Relaxed crystal structures

AlTi4N5 (I4/mmm), relaxed in r2SCAN:
{"group": "I4/mmm", "cell": {"a": 2.97, "c": 21.06}, "sites": [["Al", "2a", 0, 0, 0], ["N", "2b", 0, 0, 0.5], ["N", "4e", 0, 0, 0.096], ["Ti", "4e", 0, 0, 0.3986], ["Ti", "4e", 0, 0, 0.2005], ["N", "4e", 0, 0, 0.3003]]}

AlTi4N5 (P3m1), relaxed in r2SCAN:
{"group": "P3m1", "cell": {"a": 3.007, "c": 12.463}, "sites": [["N", "1a", 0, 0, 0], ["Ti", "1c", "2/3", "1/3", 0.0861], ["N", "1b", "1/3", "2/3", 0.1858], ["Ti", "1a", 0, 0, 0.2821], ["N", "1c", "2/3", "1/3", 0.3813], ["Ti", "1b", "1/3", "2/3", 0.4816], ["N", "1a", 0, 0, 0.5769], ["Ti", "1c", "2/3", "1/3", 0.6662], ["N", "1b", "1/3", "2/3", 0.7907], ["Al", "1a", 0, 0, 0.8565]]}

AlTi4N5 (R-3m), relaxed in r2SCAN:
{"group": "R-3m", "cell": {"a": 2.964, "c": 36.542}, "sites": [["Al", "3a", 0, 0, 0], ["N", "3b", 0, 0, 0.5], ["N", "6c", 0, 0, 0.0993], ["N", "6c", 0, 0, 0.3025], ["Ti", "6c", 0, 0, 0.2011], ["Ti", "6c", 0, 0, 0.4006]]}

AlTi3V2N3 (P4/mmm), relaxed in r2SCAN:
{"group": "P4/mmm", "cell": {"a": 2.988, "c": 11.437}, "sites": [["Al", "1a", 0, 0, 0], ["V", "2h", 0.5, 0.5, 0.1454], ["N", "2h", 0.5, 0.5, 0.3189], ["Ti", "2g", 0, 0, 0.3119], ["Ti", "1d", 0.5, 0.5, 0.5], ["N", "1b", 0, 0, 0.5]]}

AlTi3Nb2N3 (P4/mmm), relaxed in r2SCAN:
{"group": "P4/mmm", "cell": {"a": 2.963, "c": 12.571}, "sites": [["Al", "1a", 0, 0, 0], ["Ti", "1d", 0.5, 0.5, 0.5], ["Ti", "2g", 0, 0, 0.3323], ["Nb", "2h", 0.5, 0.5, 0.16], ["N", "1b", 0, 0, 0.5], ["N", "2h", 0.5, 0.5, 0.3317]]}

AlTi4N5 (R-3m), relaxed in r2SCAN:
{"group": "R-3m", "cell": {"a": 2.966, "c": 72.938}, "sites": [["N", "3a", 0, 0, 0], ["Ti", "6c", 0, 0, 0.0496], ["N", "6c", 0, 0, 0.0994], ["Ti", "6c", 0, 0, 0.1496], ["N", "6c", 0, 0, 0.2004], ["Ti", "6c", 0, 0, 0.2512], ["N", "6c", 0, 0, 0.302], ["Al", "6c", 0, 0, 0.3493], ["N", "6c", 0, 0, 0.3989], ["Ti", "6c", 0, 0, 0.4497], ["N", "3b", 0, 0, 0.5]]}

AlTi4N5 (R-3m), relaxed in LDA:
{"group": "R-3m", "cell": {"a": 2.928, "c": 71.97}, "sites": [["N", "3a", 0, 0, 0], ["Ti", "6c", 0, 0, 0.0497], ["N", "6c", 0, 0, 0.0995], ["Ti", "6c", 0, 0, 0.1497], ["N", "6c", 0, 0, 0.2003], ["Ti", "6c", 0, 0, 0.2511], ["N", "6c", 0, 0, 0.3018], ["Al", "6c", 0, 0, 0.3494], ["N", "6c", 0, 0, 0.3991], ["Ti", "6c", 0, 0, 0.4498], ["N", "3b", 0, 0, 0.5]]}

AlTi3Mo2N3 (P4/mmm), relaxed in r2SCAN:
{"group": "P4/mmm", "cell": {"a": 2.964, "c": 11.888}, "sites": [["Al", "1a", 0, 0, 0], ["Ti", "1d", 0.5, 0.5, 0.5], ["Ti", "2g", 0, 0, 0.3179], ["Mo", "2h", 0.5, 0.5, 0.1499], ["N", "1b", 0, 0, 0.5], ["N", "2h", 0.5, 0.5, 0.3265]]}

TiNb4Al (P4/mmm), relaxed in LDA:
{"group": "P4/mmm", "cell": {"a": 3.335, "c": 8.969}, "sites": [["Al", "1a", 0, 0, 0], ["Nb", "2h", 0.5, 0.5, 0.1644], ["Nb", "2g", 0, 0, 0.3255], ["Ti", "1d", 0.5, 0.5, 0.5]]}

TiRe2Al (Fm-3m), relaxed in r2SCAN:
{"group": "Fm-3m", "cell": {"a": 6.152}, "sites": [["Al", "4a", 0, 0, 0], ["Ti", "4b", 0.5, 0.5, 0.5], ["Re", "8c", 0.25, 0.25, 0.25]]}

AlTi2Nb2N5 (I4/mmm), relaxed in r2SCAN:
{"group": "I4/mmm", "cell": {"a": 3.01, "c": 21.764}, "sites": [["Al", "2a", 0, 0, 0], ["N", "2b", 0, 0, 0.5], ["N", "4e", 0, 0, 0.0923], ["Nb", "4e", 0, 0, 0.3948], ["Ti", "4e", 0, 0, 0.1988], ["N", "4e", 0, 0, 0.2956]]}
